Relaxed crystal structures

K3NiF6 (P21/c), relaxed in r2SCAN+U:
{"group": "P2_1/n", "cell": {"a": 6.02, "b": 6.26, "c": 8.396, "beta": 90.29}, "sites": [["Ni", "2a", 0, 0, 0], ["K", "2d", 0, 0, 0.5], ["K", "4e", 0.5168, 0.9513, 0.2496], ["F", "4e", 0.0813, 0.0328, 0.2044], ["F", "4e", 0.7509, 0.1725, 0.0342], ["F", "4e", 0.1753, 0.2557, 0.9438]]}

NiF3 (C2/m), relaxed in r2SCAN+U:
{"group": "I2/m", "cell": {"a": 7.014, "b": 6.919, "c": 9.951, "beta": 88.22}, "sites": [["Ni", "2a", 0, 0, 0], ["Ni", "2d", 0.5, 0, 0], ["Ni", "4e", 0.25, 0.25, 0.25], ["F", "4i", 0.2393, 0, 0.933], ["F", "4i", 0.2615, 0, 0.3168], ["F", "8j", 0.0554, 0.1846, 0.1182], ["F", "8j", 0.4405, 0.2031, 0.1311]]}

K2Ni2F9 (P1), relaxed in r2SCAN+U:
{"group": "P1", "cell": {"a": 5.285, "b": 5.461, "c": 7.163, "alpha": 87.67, "beta": 89.64, "gamma": 61.24}, "sites": [["K", "1a", 0, 0, 0], ["K", "1a", 0.3238, 0.343, 0.7185], ["Ni", "1a", 0.3113, 0.3357, 0.2203], ["Ni", "1a", 0.9773, 0.0053, 0.5179], ["F", "1a", 0.0308, 0.4952, 0.0542], ["F", "1a", 0.1046, 0.1721, 0.3312], ["F", "1a", 0.1351, 0.6391, 0.3636], ["F", "1a", 0.3099, 0.8485, 0.6404], ["F", "1a", 0.4784, 0.0457, 0.0757], ["F", "1a", 0.4948, 0.4853, 0.1014], ["F", "1a", 0.6056, 0.1568, 0.3939], ["F", "1a", 0.8395, 0.312, 0.67], ["F", "1a", 0.8503, 0.8409, 0.6803]]}

NiF3 (Imma), relaxed in r2SCAN+U:
{"group": "Imma", "cell": {"a": 7.076, "b": 6.9, "c": 9.851}, "sites": [["Ni", "4a", 0, 0, 0], ["Ni", "4c", 0.25, 0.25, 0.25], ["F", "4e", 0, 0.25, 0.9308], ["F", "4e", 0, 0.25, 0.3109], ["F", "16j", 0.1993, 0.0628, 0.1275]]}

KNi2F7 (Imma), relaxed in r2SCAN+U:
{"group": "Imma", "cell": {"a": 7.115, "b": 10.14, "c": 7.41}, "sites": [["K", "4d", 0.25, 0.25, 0.75], ["Ni", "4c", 0.25, 0.25, 0.25], ["Ni", "4b", 0, 0, 0.5], ["F", "4e", 0, 0.25, 0.1477], ["F", "8h", 0, 0.4368, 0.7221], ["F", "16j", 0.1807, 0.3832, 0.4395]]}

Ni5F12 (P312), relaxed in r2SCAN+U:
{"group": "P312", "cell": {"a": 4.913, "c": 8.777}, "sites": [["Ni", "1a", 0, 0, 0], ["Ni", "2h", "1/3", "2/3", 0.2362], ["Ni", "1b", 0, 0, 0.5], ["Ni", "1f", "2/3", "1/3", 0.5], ["F", "6l", 0.2993, 0.303, 0.1161], ["F", "6l", 0.6613, 0.6646, 0.3729]]}

NiF3 (P312), relaxed in r2SCAN+U:
{"group": "P312", "cell": {"a": 4.66, "c": 4.397}, "sites": [["Ni", "1a", 0, 0, 0], ["Ni", "1d", "1/3", "2/3", 0.5], ["F", "6l", 0.3151, 0.3114, 0.2358]]}
